Relaxed structures from a DFT study of these cases:
- the reaction Zn(CH3CN)* + CH3CN(g) → Zn(CH3CN)2* at a top Zn atom (originally bonded to 4 Cl) on δ-ZnCl2(100)
- the reaction Zn(CH3CN)2* + 2 Cl* → Zn vacancy + ZnCl2(CH3CN)2(g) at a top Zn atom (originally bonded to 4 Cl) on δ-ZnCl2(100)
- the reaction Zn* + 2 Cl* → Zn vacancy + ZnCl2(g) at a top Zn atom (originally bonded to 4 Cl) on δ-ZnCl2(100)
- the reaction Zn* + 2 Cl* + 2 CH3CN(g) → Zn vacancy + ZnCl2(CH3CN)2(g) at a top Zn atom (originally bonded to 4 Cl) on δ-ZnCl2(100)
- the vacancy left by removing a top Zn atom (originally bonded to 4 Cl) and 2 Cl on δ-ZnCl2(100)
- the etch reaction ZnCl2(s) + 2 CH3CN(g) → ZnCl2(CH3CN)2(g) of bulk ZnCl2 (Pna21)
- a top Zn atom (originally bonded to 4 Cl) carrying 1 CH3CN on δ-ZnCl2(100)
- a top Zn atom (originally bonded to 4 Cl) carrying 2 CH3CN on δ-ZnCl2(100)

They can include metastable forms and reference structures, such as a clean host or a free molecule. Learned potentials proposed many of the starting structures, and made any amorphous part.

A slab (4 C, 48 Cl, 6 H, 2 N and 24 Zn atoms), relaxed in r2SCAN+rVV10 with the first 25 atoms held:
84
Lattice="14.2558 0 0 6.3256 12.7756 0 0 0 30" pbc="T T F"
Cl 6.195 4.799 6
Cl 2.006 2.344 6.452
Cl 12.91 4.214 7.251
Cl 17.442 6.959 7.283
Cl 15.6 10.086 7.442
Zn 5.166 5.854 7.519
Cl 10.482 6.869 7.508
Cl 8.412 10.094 7.647
Cl 7.174 0.684 7.755
Zn 14.795 3.113 7.762
Cl 14.066 0.387 8.644
Zn 17.054 8.763 8.643
Zn 15.07 12.024 8.582
Zn 12.102 5.801 8.713
Zn 9.831 8.683 8.748
Cl 10.554 0.621 8.873
Cl 4.771 3.65 9.021
Cl 8.427 3.988 9.052
Cl 6.236 7.026 9.148
Cl 18.858 10.069 9.106
Zn 7.963 11.846 9.054
Zn 6.776 2.445 9.185
Cl 13.71 7.322 9.242
Cl 11.514 10.148 9.256
Cl 3.399 0.429 9.473
Zn 18.564 12.201 9.744
Cl 15.344 3.549 9.914
Zn 7.911 5.889 10.189
Zn 3.098 2.54 10.251
Zn 13.257 9.243 10.39
Cl 11.415 4.612 10.515
Cl 16.691 7.59 10.577
Cl 14.765 10.965 10.592
Cl 9.334 7.588 10.707
Cl 6.26 1.233 11.067
Cl 7.703 10.797 11.066
Cl 18.792 12.457 11.994
Cl 7.068 5.083 12.149
Cl 9.413 2.125 12.187
Cl 5.637 8.409 12.194
Cl 14.426 5.928 12.295
Cl 3.44 2.987 12.471
Zn 12.381 5.004 12.528
Zn 17.689 8.069 12.539
Cl 12.558 9.278 12.553
Zn 7.417 1.276 13.03
Zn 8.597 11.47 13.034
Cl 12.68 2.963 13.448
Cl 16.543 9.802 13.448
Cl 10.726 12.094 13.547
Cl 1.041 0.452 13.805
Cl 11.119 6.327 13.865
Zn 18.127 11.337 13.871
Cl 3.4 6.336 14.014
Cl 8.665 9.386 14.039
Zn 10.639 2.193 14.053
Cl 14.215 12.226 14.114
Zn 6.605 8.466 14.222
Zn 7.665 4.612 14.297
Zn 15.468 5.817 14.311
Zn 2.472 2.204 14.397
Zn 12.522 8.04 14.429
Cl 6.393 2.743 14.509
Cl 5.385 10.194 15.227
Cl 11.203 0.313 15.261
Cl 15.314 3.839 15.327
Cl 9.552 3.773 15.361
Cl 6.95 6.532 15.4
Cl 14.417 7.434 15.524
Zn 10.842 11.376 15.699
Cl 11.514 9.224 16.099
Cl 3.624 1.767 16.196
H 20.42 12.667 16.52
N 9.056 11.483 16.567
H 7.986 1.821 16.749
N 12.172 12.341 16.772
H 8.869 0.296 16.944
C 8.093 12.014 16.894
C 6.812 0.143 16.997
C 8.01 0.873 17.291
C 6.918 12.726 17.306
H 0.875 0.994 17.464
H 6.521 12.299 18.228
H 8.083 1.06 18.363

A slab (4 C, 48 Cl, 6 H, 2 N and 24 Zn atoms), relaxed in r2SCAN+rVV10 with the first 25 atoms held:
84
Lattice="14.2558 0 0 6.3256 12.7756 0 0 0 30" pbc="T T F"
Cl 6.195 4.799 6
Cl 2.006 2.344 6.452
Cl 12.91 4.214 7.251
Cl 17.442 6.959 7.283
Cl 15.6 10.086 7.442
Zn 5.166 5.854 7.519
Cl 10.482 6.869 7.508
Cl 8.412 10.094 7.647
Cl 7.174 0.684 7.755
Zn 14.795 3.113 7.762
Cl 14.066 0.387 8.644
Zn 17.054 8.763 8.643
Zn 15.07 12.024 8.582
Zn 12.102 5.801 8.713
Zn 9.831 8.683 8.748
Cl 10.554 0.621 8.873
Cl 4.771 3.65 9.021
Cl 8.427 3.988 9.052
Cl 6.236 7.026 9.148
Cl 18.858 10.069 9.106
Zn 7.963 11.846 9.054
Zn 6.776 2.445 9.185
Cl 13.71 7.322 9.242
Cl 11.514 10.148 9.256
Cl 3.399 0.429 9.473
Zn 18.562 12.201 9.741
Cl 15.338 3.556 9.912
Zn 3.087 2.542 10.223
Zn 7.913 5.888 10.191
Zn 13.237 9.231 10.425
Cl 11.399 4.675 10.548
Cl 16.706 7.578 10.569
Cl 14.754 10.96 10.589
Cl 9.313 7.6 10.711
Cl 6.25 1.25 11.07
Cl 7.731 10.836 11.102
Cl 18.853 12.465 11.978
Cl 5.672 8.394 12.142
Cl 9.43 2.118 12.16
Cl 7.078 5.061 12.153
Cl 14.456 5.924 12.271
Cl 3.385 2.943 12.476
Zn 17.724 8.065 12.516
Zn 12.389 5.073 12.561
Cl 12.51 9.221 12.561
Zn 7.452 1.247 13.007
Zn 8.626 11.454 13.085
Cl 12.71 2.972 13.37
Cl 16.61 9.816 13.42
Cl 10.717 12.189 13.576
Zn 18.207 11.335 13.858
Cl 1.002 0.347 13.993
Zn 10.694 2.169 14.005
Cl 3.435 6.322 13.979
Cl 11.19 6.329 13.99
Cl 8.719 9.349 14.039
Cl 14.243 12.187 14.065
Zn 6.65 8.437 14.152
Zn 2.222 2.264 14.304
Zn 7.709 4.548 14.281
Zn 15.477 5.91 14.291
Cl 6.412 2.693 14.51
Zn 12.482 8.158 14.59
Cl 11.27 0.309 15.222
Cl 5.441 10.14 15.208
Cl 9.578 3.71 15.346
Cl 15.265 3.919 15.328
Cl 6.987 6.505 15.364
Cl 14.506 7.529 15.508
Zn 10.557 12.522 15.812
Cl 3.514 1.881 16.148
Cl 11.6 9.358 16.189
N 9.211 11.418 16.74
H 8.805 0.921 16.847
N 12.237 12.547 16.798
H 15.288 11.936 16.9
H 8.571 8.412 17.002
C 13.358 12.654 17.015
C 8.725 10.454 17.128
C 8.427 0.013 17.319
H 7.07 9.249 17.485
C 8.154 9.227 17.6
H 8.57 0.063 18.399
H 8.415 9.076 18.647

A slab (4 C, 48 Cl, 6 H, 2 N and 24 Zn atoms), relaxed in r2SCAN+rVV10 with the first 25 atoms held:
84
Lattice="14.2558 0 0 6.3256 12.7756 0 0 0 30" pbc="T T F"
Cl 6.195 4.799 6
Cl 2.006 2.344 6.452
Cl 12.91 4.214 7.251
Cl 17.442 6.959 7.283
Cl 15.6 10.086 7.442
Zn 5.166 5.854 7.519
Cl 10.482 6.869 7.508
Cl 8.412 10.094 7.647
Cl 7.174 0.684 7.755
Zn 14.795 3.113 7.762
Cl 14.066 0.387 8.644
Zn 17.054 8.763 8.643
Zn 15.07 12.024 8.582
Zn 12.102 5.801 8.713
Zn 9.831 8.683 8.748
Cl 10.554 0.621 8.873
Cl 4.771 3.65 9.021
Cl 8.427 3.988 9.052
Cl 6.236 7.026 9.148
Cl 18.858 10.069 9.106
Zn 7.963 11.846 9.054
Zn 6.776 2.445 9.185
Cl 13.71 7.322 9.242
Cl 11.514 10.148 9.256
Cl 3.399 0.429 9.473
Zn 18.563 12.202 9.743
Cl 15.349 3.55 9.911
Zn 3.097 2.538 10.243
Zn 7.911 5.887 10.188
Zn 13.258 9.248 10.39
Cl 11.449 4.586 10.514
Cl 16.641 7.626 10.586
Cl 14.753 11.003 10.583
Cl 9.344 7.58 10.701
Cl 7.681 10.762 11.047
Cl 6.267 1.265 11.084
Cl 18.749 12.515 11.987
Cl 9.399 2.23 12.241
Cl 7.068 5.147 12.182
Cl 5.543 8.42 12.165
Cl 14.459 5.846 12.315
Cl 3.428 2.946 12.476
Zn 12.356 5.06 12.54
Zn 17.591 8.114 12.569
Cl 12.923 9.238 12.624
Zn 8.597 11.386 13.023
Zn 7.401 1.354 13.056
Cl 16.493 9.87 13.48
Cl 10.735 11.978 13.462
Cl 12.671 3.073 13.587
Cl 0.996 0.329 13.809
Cl 11.034 6.432 13.759
Zn 18.097 11.397 13.869
Cl 8.617 9.307 14.04
Zn 10.626 2.262 14.108
Cl 3.331 6.404 14.067
Zn 6.524 8.472 14.171
Cl 14.185 12.314 14.152
Zn 2.41 2.064 14.319
Zn 7.652 4.656 14.327
Zn 15.426 5.741 14.36
Zn 12.447 8.077 14.503
Cl 6.361 2.803 14.558
Cl 5.351 10.213 15.202
Cl 11.19 0.362 15.268
Cl 15.499 3.748 15.395
Cl 9.529 3.86 15.412
Cl 6.848 6.566 15.424
Cl 14.24 7.194 15.638
Zn 10.761 11.859 15.761
Cl 11.597 9.465 16.02
Cl 3.622 1.383 16.069
N 9.175 11.151 16.773
H 9.018 0.206 16.912
H 8.201 1.777 16.882
N 12.282 12.399 16.914
C 6.964 0.14 17.107
C 8.389 10.493 17.287
C 8.215 0.793 17.358
H 7.418 8.671 17.397
C 7.435 9.628 17.924
H 6.442 10.074 17.885
H 8.374 0.902 18.431
H 7.73 9.461 18.961

A slab (4 C, 48 Cl, 6 H, 2 N and 24 Zn atoms), relaxed in r2SCAN+rVV10 with the first 25 atoms held:
84
Lattice="14.2558 0 0 6.3256 12.7756 0 0 0 30" pbc="T T F"
Cl 6.195 4.799 6
Cl 2.006 2.344 6.452
Cl 12.91 4.214 7.251
Cl 17.442 6.959 7.283
Cl 15.6 10.086 7.442
Zn 5.166 5.854 7.519
Cl 10.482 6.869 7.508
Cl 8.412 10.094 7.647
Cl 7.174 0.684 7.755
Zn 14.795 3.113 7.762
Cl 14.066 0.387 8.644
Zn 17.054 8.763 8.643
Zn 15.07 12.024 8.582
Zn 12.102 5.801 8.713
Zn 9.831 8.683 8.748
Cl 10.554 0.621 8.873
Cl 4.771 3.65 9.021
Cl 8.427 3.988 9.052
Cl 6.236 7.026 9.148
Cl 18.858 10.069 9.106
Zn 7.963 11.846 9.054
Zn 6.776 2.445 9.185
Cl 13.71 7.322 9.242
Cl 11.514 10.148 9.256
Cl 3.399 0.429 9.473
Zn 18.563 12.2 9.744
Cl 15.343 3.545 9.915
Zn 7.91 5.889 10.189
Zn 3.099 2.541 10.251
Zn 13.255 9.243 10.392
Cl 11.429 4.579 10.497
Cl 16.672 7.606 10.584
Cl 14.762 10.975 10.588
Cl 9.345 7.579 10.703
Cl 7.694 10.774 11.05
Cl 6.263 1.237 11.071
Cl 18.768 12.466 11.996
Cl 9.409 2.163 12.204
Cl 7.073 5.103 12.159
Cl 5.602 8.413 12.199
Cl 14.421 5.909 12.299
Cl 3.454 3.003 12.464
Zn 12.367 5 12.513
Zn 17.653 8.081 12.555
Cl 12.701 9.288 12.597
Zn 7.411 1.307 13.038
Zn 8.599 11.447 13.012
Cl 12.67 2.99 13.495
Cl 16.522 9.817 13.476
Cl 10.735 12.044 13.526
Cl 1.05 0.452 13.739
Cl 11.059 6.348 13.782
Zn 18.111 11.351 13.881
Cl 3.365 6.355 14.036
Cl 8.647 9.365 14.019
Zn 10.624 2.214 14.077
Cl 14.221 12.265 14.129
Zn 6.578 8.47 14.223
Zn 7.662 4.635 14.31
Zn 15.442 5.789 14.323
Zn 2.487 2.184 14.372
Zn 12.476 8.011 14.435
Cl 6.382 2.769 14.52
Cl 5.387 10.217 15.227
Cl 11.202 0.331 15.274
Cl 15.352 3.808 15.339
Cl 9.542 3.798 15.386
Cl 6.921 6.543 15.413
Cl 14.335 7.344 15.564
Zn 10.815 11.375 15.699
Cl 11.473 9.206 16.093
Cl 3.625 1.68 16.164
H 14.229 0.179 16.404
N 9.017 11.447 16.546
H 7.94 1.816 16.757
N 12.161 12.307 16.783
H 8.85 0.307 16.947
C 8.042 11.957 16.876
C 6.794 0.121 17.006
C 7.982 0.868 17.297
C 6.853 12.644 17.292
H 0.822 0.751 17.862
H 6.226 11.988 17.895
H 8.054 1.055 18.369

A molecule (4 C, 2 Cl, 6 H, 2 N and 1 Zn atoms), relaxed in r2SCAN+rVV10:
15
pbc="F F F"
Zn -0.225 1.12 0.874
Cl -2.013 2.224 0.354
Cl 1.269 1.356 2.422
N 0.85 1.008 -0.915
C 1.461 1.4 -1.804
C 2.226 1.901 -2.917
H 3.061 2.495 -2.547
H 1.593 2.525 -3.547
H 2.613 1.071 -3.509
N -0.849 -0.869 1.044
C -1.371 -1.772 1.525
C -2.028 -2.899 2.136
H -3.08 -2.91 1.854
H -1.559 -3.827 1.808
H -1.948 -2.823 3.22
